Relaxed surfaces of Pt2HfGe (Cmcm)

Miller indices refer to the conventional cell with roughly a = 3.9 Å, b = 9.8 Å, c = 7.0 Å. A slab's termination, or an adsorbate's site, needn't be the most stable one. Unless it was free, the lattice is the bulk crystal's, which may come from another functional.

A (112) slab with C added as an adsorbate (1 C, 16 Ge, 16 Hf and 32 Pt atoms), relaxed in r2SCAN with the first 32 atoms held:
65
Lattice="2.7016 9.9667 0 -10.7296 0 0 0 0 23.6349" pbc="T T F"
Ge -8.373 2.745 6.09
Ge -3.008 2.745 6.09
Pt -6.728 4.612 6.599
Pt -1.363 4.612 6.599
Pt -7.985 0.305 6.875
Pt -2.62 0.305 6.875
Ge -7.988 6.696 6.989
Ge -2.623 6.696 6.989
Hf -5.285 7.456 6.965
Hf 0.08 7.456 6.965
Hf -5.663 2.125 7.094
Hf -0.298 2.125 7.094
Pt -8.214 9.133 7.097
Pt -2.849 9.133 7.097
Pt -4.131 4.697 7.326
Pt 1.233 4.697 7.326
Ge -9.577 0.441 8.741
Ge -4.212 0.441 8.741
Pt -7.94 2.432 8.752
Pt -2.575 2.432 8.752
Hf -6.501 4.956 9.199
Hf -1.136 4.956 9.199
Pt -6.589 7.895 9.241
Pt -1.224 7.895 9.241
Pt -4.141 6.752 9.403
Pt 1.224 6.752 9.403
Hf -4.228 9.69 9.444
Hf 1.136 9.69 9.444
Pt -5.491 2.248 9.891
Pt -0.127 2.248 9.891
Ge -9.219 4.239 9.903
Ge -3.854 4.239 9.903
Pt -6.6 9.925 11.234
Pt -1.213 9.923 11.249
Ge -8.198 7.812 11.301
Ge -2.819 7.87 11.282
Hf -7.859 2.39 11.672
Hf -2.504 2.449 11.664
Pt -5.498 4.323 11.83
Pt -2.628 5.405 11.778
Pt -8.086 5.324 11.909
Hf -0.154 7.081 11.914
Hf -5.575 7.161 11.89
Pt -0.149 4.26 11.951
Ge -5.229 1.797 12.43
Pt 1.266 9.625 12.373
Pt -4.122 9.654 12.363
Ge 0.055 1.746 12.469
Ge -4.187 5.425 13.891
Pt -7.968 7.417 13.902
Pt -2.639 7.455 13.868
Pt -9.155 2.961 13.982
Hf -1.137 9.861 13.972
Hf -6.442 9.965 13.992
Hf -6.768 4.549 14.203
Pt -6.757 1.756 14.317
Pt -3.972 3.015 14.301
Hf -1.45 4.863 14.274
Ge 1.319 5.372 14.338
Pt -1.618 1.617 14.366
Pt -0.036 7.422 14.549
Pt -5.377 7.478 14.524
Ge -3.808 9.332 15.12
Ge 1.585 9.253 15.114
C -2.249 3.182 15.301

A (112) slab with C added as an adsorbate (1 C, 16 Ge, 16 Hf and 32 Pt atoms), relaxed in r2SCAN with the first 32 atoms held:
65
Lattice="2.7016 9.9667 0 -10.7296 0 0 0 0 23.6349" pbc="T T F"
Ge -8.373 2.745 6.09
Ge -3.008 2.745 6.09
Pt -6.728 4.612 6.599
Pt -1.363 4.612 6.599
Pt -7.985 0.305 6.875
Pt -2.62 0.305 6.875
Ge -7.988 6.696 6.989
Ge -2.623 6.696 6.989
Hf -5.285 7.456 6.965
Hf 0.08 7.456 6.965
Hf -5.663 2.125 7.094
Hf -0.298 2.125 7.094
Pt -8.214 9.133 7.097
Pt -2.849 9.133 7.097
Pt -4.131 4.697 7.326
Pt 1.233 4.697 7.326
Ge -9.577 0.441 8.741
Ge -4.212 0.441 8.741
Pt -7.94 2.432 8.752
Pt -2.575 2.432 8.752
Hf -6.501 4.956 9.199
Hf -1.136 4.956 9.199
Pt -6.589 7.895 9.241
Pt -1.224 7.895 9.241
Pt -4.141 6.752 9.403
Pt 1.224 6.752 9.403
Hf -4.228 9.69 9.444
Hf 1.136 9.69 9.444
Pt -5.491 2.248 9.891
Pt -0.127 2.248 9.891
Ge -9.219 4.239 9.903
Ge -3.854 4.239 9.903
Ge -8.193 7.823 11.303
Ge -2.808 7.793 11.281
Pt -6.572 9.898 11.252
Pt -1.224 9.875 11.291
Hf -2.458 2.398 11.64
Hf -7.855 2.431 11.655
Pt -2.738 5.331 11.826
Pt -5.539 4.354 11.884
Pt -0.169 4.385 11.851
Pt -8.107 5.351 11.884
Hf -5.551 7.155 11.929
Hf -0.13 7.139 11.985
Ge -5.276 1.769 12.389
Ge 0.15 1.798 12.37
Pt -4.091 9.631 12.365
Pt 1.277 9.663 12.392
Pt -3.813 3.084 13.928
Pt -9.226 3.186 13.948
Pt -2.564 7.221 13.874
Pt -7.996 7.418 13.878
Hf -9.13 0.139 14.019
Hf -3.657 0.297 14.037
Hf -6.869 4.665 14.186
Hf -1.435 4.669 14.161
Pt -6.861 1.808 14.274
Pt -1.37 1.882 14.253
Ge -4.229 5.439 14.276
Pt -5.311 7.711 14.501
Ge 1.238 5.544 14.642
Pt -0.056 7.67 14.743
C -1.884 8.623 15.115
Ge 1.743 9.426 15.097
Ge -3.665 9.523 15.346

A (112) slab with O added as an adsorbate (16 Ge, 16 Hf, 1 O and 32 Pt atoms), relaxed in r2SCAN with the first 32 atoms held:
65
Lattice="2.7016 9.9667 0 -10.7296 0 0 0 0 23.6349" pbc="T T F"
Ge -8.373 2.745 6.09
Ge -3.008 2.745 6.09
Pt -6.728 4.612 6.599
Pt -1.363 4.612 6.599
Pt -7.985 0.305 6.875
Pt -2.62 0.305 6.875
Ge -7.988 6.696 6.989
Ge -2.623 6.696 6.989
Hf -5.285 7.456 6.965
Hf 0.08 7.456 6.965
Hf -5.663 2.125 7.094
Hf -0.298 2.125 7.094
Pt -8.214 9.133 7.097
Pt -2.849 9.133 7.097
Pt -4.131 4.697 7.326
Pt 1.233 4.697 7.326
Ge -9.577 0.441 8.741
Ge -4.212 0.441 8.741
Pt -7.94 2.432 8.752
Pt -2.575 2.432 8.752
Hf -6.501 4.956 9.199
Hf -1.136 4.956 9.199
Pt -6.589 7.895 9.241
Pt -1.224 7.895 9.241
Pt -4.141 6.752 9.403
Pt 1.224 6.752 9.403
Hf -4.228 9.69 9.444
Hf 1.136 9.69 9.444
Pt -5.491 2.248 9.891
Pt -0.127 2.248 9.891
Ge -9.219 4.239 9.903
Ge -3.854 4.239 9.903
Pt -6.544 9.924 11.23
Pt -1.27 9.891 11.246
Ge -2.863 7.839 11.333
Ge -8.2 7.869 11.261
Hf -7.854 2.418 11.705
Hf -2.466 2.444 11.662
Pt -0.166 4.325 11.838
Pt -5.554 4.399 11.795
Pt -8.126 5.404 11.893
Pt -2.743 5.374 11.929
Hf -0.198 7.132 11.902
Hf -5.541 7.16 12.017
Ge -5.209 1.814 12.348
Pt 1.195 9.673 12.347
Ge 0.143 1.721 12.431
Pt -4.138 9.639 12.543
Pt -8.016 7.633 13.801
Pt -3.896 3.214 13.937
Pt -2.754 7.495 13.946
Hf -3.785 0.121 14.014
Pt -9.245 3.048 14.011
Hf -6.691 4.731 14.149
Hf -9.034 0.036 14.245
Pt -1.517 1.878 14.225
Pt -6.728 1.99 14.215
Hf -1.367 4.709 14.168
Ge 1.346 5.508 14.27
Pt -0.088 7.515 14.487
Pt -5.577 7.087 14.669
Ge -3.87 5.459 14.898
Ge 1.532 9.456 15.047
Ge -3.531 9.587 15.158
O -5.263 9.38 15.757

A (112) slab with O added as an adsorbate (16 Ge, 16 Hf, 1 O and 32 Pt atoms), relaxed in r2SCAN with the first 32 atoms held:
65
Lattice="2.7016 9.9667 0 -10.7296 0 0 0 0 23.6349" pbc="T T F"
Ge -8.373 2.745 6.09
Ge -3.008 2.745 6.09
Pt -6.728 4.612 6.599
Pt -1.363 4.612 6.599
Pt -7.985 0.305 6.875
Pt -2.62 0.305 6.875
Ge -7.988 6.696 6.989
Ge -2.623 6.696 6.989
Hf -5.285 7.456 6.965
Hf 0.08 7.456 6.965
Hf -5.663 2.125 7.094
Hf -0.298 2.125 7.094
Pt -8.214 9.133 7.097
Pt -2.849 9.133 7.097
Pt -4.131 4.697 7.326
Pt 1.233 4.697 7.326
Ge -9.577 0.441 8.741
Ge -4.212 0.441 8.741
Pt -7.94 2.432 8.752
Pt -2.575 2.432 8.752
Hf -6.501 4.956 9.199
Hf -1.136 4.956 9.199
Pt -6.589 7.895 9.241
Pt -1.224 7.895 9.241
Pt -4.141 6.752 9.403
Pt 1.224 6.752 9.403
Hf -4.228 9.69 9.444
Hf 1.136 9.69 9.444
Pt -5.491 2.248 9.891
Pt -0.127 2.248 9.891
Ge -9.219 4.239 9.903
Ge -3.854 4.239 9.903
Pt -6.568 9.883 11.23
Pt -1.221 9.931 11.223
Ge -8.186 7.838 11.295
Ge -2.853 7.88 11.312
Hf -7.861 2.447 11.705
Hf -2.496 2.416 11.659
Pt -0.153 4.332 11.834
Pt -8.038 5.384 11.848
Pt -2.701 5.393 11.844
Hf -5.541 7.071 11.926
Hf -0.191 7.112 11.912
Pt -5.529 4.255 11.958
Ge 0.085 1.695 12.349
Pt 1.222 9.606 12.398
Pt -4.121 9.715 12.436
Ge -5.266 1.759 12.458
Pt -7.965 7.465 13.909
Pt -2.573 7.465 13.868
Hf -3.758 0.001 14.005
Pt -9.384 2.955 13.991
Pt -3.746 3.009 13.952
Hf -6.48 9.924 13.995
Hf -1.364 4.619 14.173
Ge -4.012 5.429 14.193
Ge 1.287 5.404 14.16
Pt -1.404 1.759 14.288
Pt -6.957 1.694 14.363
Hf -6.763 4.749 14.363
Pt -5.353 7.464 14.544
Pt 0.013 7.481 14.524
Ge -3.732 9.317 15.116
Ge 1.595 9.359 15.122
O -6.608 3.332 15.591

A (112) slab with O added as an adsorbate (16 Ge, 16 Hf, 1 O and 32 Pt atoms), relaxed in r2SCAN with the first 32 atoms held:
65
Lattice="2.7016 9.9667 0 -10.7296 0 0 0 0 23.6349" pbc="T T F"
Ge -8.373 2.745 6.09
Ge -3.008 2.745 6.09
Pt -6.728 4.612 6.599
Pt -1.363 4.612 6.599
Pt -7.985 0.305 6.875
Pt -2.62 0.305 6.875
Ge -7.988 6.696 6.989
Ge -2.623 6.696 6.989
Hf -5.285 7.456 6.965
Hf 0.08 7.456 6.965
Hf -5.663 2.125 7.094
Hf -0.298 2.125 7.094
Pt -8.214 9.133 7.097
Pt -2.849 9.133 7.097
Pt -4.131 4.697 7.326
Pt 1.233 4.697 7.326
Ge -9.577 0.441 8.741
Ge -4.212 0.441 8.741
Pt -7.94 2.432 8.752
Pt -2.575 2.432 8.752
Hf -6.501 4.956 9.199
Hf -1.136 4.956 9.199
Pt -6.589 7.895 9.241
Pt -1.224 7.895 9.241
Pt -4.141 6.752 9.403
Pt 1.224 6.752 9.403
Hf -4.228 9.69 9.444
Hf 1.136 9.69 9.444
Pt -5.491 2.248 9.891
Pt -0.127 2.248 9.891
Ge -9.219 4.239 9.903
Ge -3.854 4.239 9.903
Pt -6.559 9.917 11.234
Pt -1.236 9.906 11.24
Ge -2.846 7.834 11.274
Ge -8.187 7.879 11.293
Hf -2.506 2.416 11.696
Hf -7.852 2.517 11.763
Pt -7.977 5.408 11.761
Pt -2.642 5.366 11.82
Pt -5.465 4.267 11.931
Pt -0.096 4.314 11.877
Hf -5.569 7.065 11.936
Hf -0.183 7.131 11.91
Ge -5.262 1.731 12.416
Ge 0.112 1.727 12.378
Pt -4.11 9.619 12.372
Pt 1.219 9.646 12.376
Pt -2.541 7.439 13.839
Pt -7.912 7.443 13.865
Hf -9.128 0.006 14.01
Hf -3.755 0.004 14.036
Pt -3.84 2.96 14.032
Ge -4.126 5.412 14.03
Ge 1.274 5.408 13.997
Pt -9.327 2.954 14.088
Pt -6.897 1.775 14.237
Hf -1.431 4.647 14.19
Pt -1.43 1.812 14.267
Pt -5.292 7.545 14.512
Pt 0.056 7.492 14.51
Hf -6.814 4.662 14.703
Ge -3.686 9.381 15.091
Ge 1.656 9.366 15.065
O -6.565 4.686 16.443

A (112) slab (16 Ge, 16 Hf and 32 Pt atoms), relaxed in r2SCAN with the first 32 atoms held:
64
Lattice="2.7016 9.9667 0 -10.7296 0 0 0 0 23.6349" pbc="T T F"
Ge -8.373 2.745 6.09
Ge -3.008 2.745 6.09
Pt -6.728 4.612 6.599
Pt -1.363 4.612 6.599
Pt -7.985 0.305 6.875
Pt -2.62 0.305 6.875
Ge -7.988 6.696 6.989
Ge -2.623 6.696 6.989
Hf -5.285 7.456 6.965
Hf 0.08 7.456 6.965
Hf -5.663 2.125 7.094
Hf -0.298 2.125 7.094
Pt -8.214 9.133 7.097
Pt -2.849 9.133 7.097
Pt -4.131 4.697 7.326
Pt 1.233 4.697 7.326
Ge -9.577 0.441 8.741
Ge -4.212 0.441 8.741
Pt -7.94 2.432 8.752
Pt -2.575 2.432 8.752
Hf -6.501 4.956 9.199
Hf -1.136 4.956 9.199
Pt -6.589 7.895 9.241
Pt -1.224 7.895 9.241
Pt -4.141 6.752 9.403
Pt 1.224 6.752 9.403
Hf -4.228 9.69 9.444
Hf 1.136 9.69 9.444
Pt -5.491 2.248 9.891
Pt -0.127 2.248 9.891
Ge -9.219 4.239 9.903
Ge -3.854 4.239 9.903
Pt -6.591 9.903 11.241
Pt -1.223 9.908 11.239
Ge -8.195 7.827 11.301
Ge -2.827 7.827 11.3
Hf -7.862 2.423 11.677
Hf -2.498 2.425 11.676
Pt -0.179 4.348 11.843
Pt -5.544 4.353 11.845
Pt -8.12 5.361 11.926
Pt -2.754 5.358 11.929
Hf -5.536 7.119 11.945
Hf -0.171 7.115 11.943
Ge -5.26 1.768 12.391
Ge 0.105 1.764 12.389
Pt -4.123 9.656 12.366
Pt 1.237 9.651 12.371
Pt -7.95 7.492 13.896
Pt -2.585 7.494 13.892
Hf -9.137 0.051 14.011
Hf -3.774 0.052 14.008
Pt -9.258 3.06 13.979
Pt -3.888 3.052 13.982
Hf -6.745 4.675 14.185
Hf -1.373 4.674 14.188
Pt -6.837 1.842 14.253
Pt -1.465 1.843 14.252
Ge -4.01 5.459 14.426
Ge 1.356 5.463 14.45
Pt -5.358 7.501 14.545
Pt 0.007 7.504 14.54
Ge -3.753 9.419 15.058
Ge 1.611 9.42 15.061
